Relaxed surfaces of TeMnAg2O6 (P6322)

Miller indices refer to the conventional cell with roughly a = 5.1 Å, c = 11.2 Å. A slab's termination, or an adsorbate's site, needn't be the most stable one. Unless it was free, the lattice is the bulk crystal's, which may come from another functional.

A (0001) slab (4 Ag, 2 Mn, 12 O and 2 Te atoms), relaxed in r2SCAN:
20
Lattice="5.1104 0 0 -2.5552 4.4257 0 0 0 24.8404" pbc="T T F"
Ag 0 2.95 7.55
O 3.549 0.275 8.525
O 1.019 1.215 8.525
O 3.098 2.936 8.525
Te 0 0 9.636
Mn 2.555 1.475 9.585
O 1.623 0.204 10.68
O 4.122 1.303 10.68
O 1.921 2.918 10.68
Ag 0 2.95 12.075
Ag 2.555 1.475 12.767
O -0.634 1.507 14.161
O 1.567 3.123 14.161
O -0.933 4.221 14.161
Te 0 0 15.205
Mn 0 2.95 15.255
O 0.543 1.49 16.316
O -1.536 3.211 16.316
O 0.993 4.151 16.316
Ag 2.555 1.475 17.291

A (0001) slab with CO added as an adsorbate (4 Ag, 1 C, 2 Mn, 13 O and 2 Te atoms), relaxed in r2SCAN with the first 14 atoms held:
22
Lattice="5.1104 0 0 -2.5552 4.4257 0 0 0 24.8404" pbc="T T F"
Ag 0 2.95 6.3
O 3.549 0.275 7.275
O 1.019 1.215 7.275
O 3.098 2.936 7.275
Mn 2.555 1.475 8.335
Te 0 0 8.386
O 1.623 0.204 9.43
O 4.122 1.303 9.43
O 1.921 2.918 9.43
Ag 0 2.95 10.825
Ag 2.555 1.475 11.517
O -0.634 1.507 12.911
O 1.567 3.123 12.911
O -0.933 4.221 12.911
Te 5.11 0 13.956
Mn -0.001 2.95 13.997
O 0.628 1.485 15.033
O -1.584 3.139 15.032
O 0.953 4.227 15.032
Ag 2.55 1.471 16.283
C 2.579 1.508 18.265
O 2.613 1.555 19.397

A (0001) slab (4 Ag, 2 Mn, 12 O and 2 Te atoms), relaxed in HSE06+D4 with the first 14 atoms held:
20
Lattice="5.1104 0 0 -2.5552 4.4257 0 0 0 24.8404" pbc="T T F"
Ag 0 2.95 6.3
O 3.549 0.275 7.275
O 1.019 1.215 7.275
O 3.098 2.936 7.275
Mn 2.555 1.475 8.335
Te 0 0 8.386
O 1.623 0.204 9.43
O 4.122 1.303 9.43
O 1.921 2.918 9.43
Ag 0 2.95 10.825
Ag 2.555 1.475 11.517
O -0.634 1.507 12.911
O 1.567 3.123 12.911
O -0.933 4.221 12.911
Te 0 0 13.933
Mn 0 2.95 13.988
O 0.544 1.486 15.028
O -1.541 3.211 15.028
O 0.996 4.154 15.028
Ag 2.555 1.475 16.038

A (0001) slab with CO added as an adsorbate (4 Ag, 1 C, 2 Mn, 13 O and 2 Te atoms), relaxed in HSE06+D4 with the first 14 atoms held:
22
Lattice="5.1104 0 0 -2.5552 4.4257 0 0 0 24.8404" pbc="T T F"
Ag 0 2.95 6.3
O 3.549 0.275 7.275
O 1.019 1.215 7.275
O 3.098 2.936 7.275
Mn 2.555 1.475 8.335
Te 0 0 8.386
O 1.623 0.204 9.43
O 4.122 1.303 9.43
O 1.921 2.918 9.43
Ag 0 2.95 10.825
Ag 2.555 1.475 11.517
O -0.634 1.507 12.911
O 1.567 3.123 12.911
O -0.933 4.221 12.911
Te 0 0 13.933
Mn 0 2.95 13.981
O 0.612 1.481 15.002
O -1.578 3.155 15.001
O 0.966 4.214 15.001
Ag 2.556 1.472 16.227
C 2.614 1.525 18.233
O 2.671 1.578 19.356
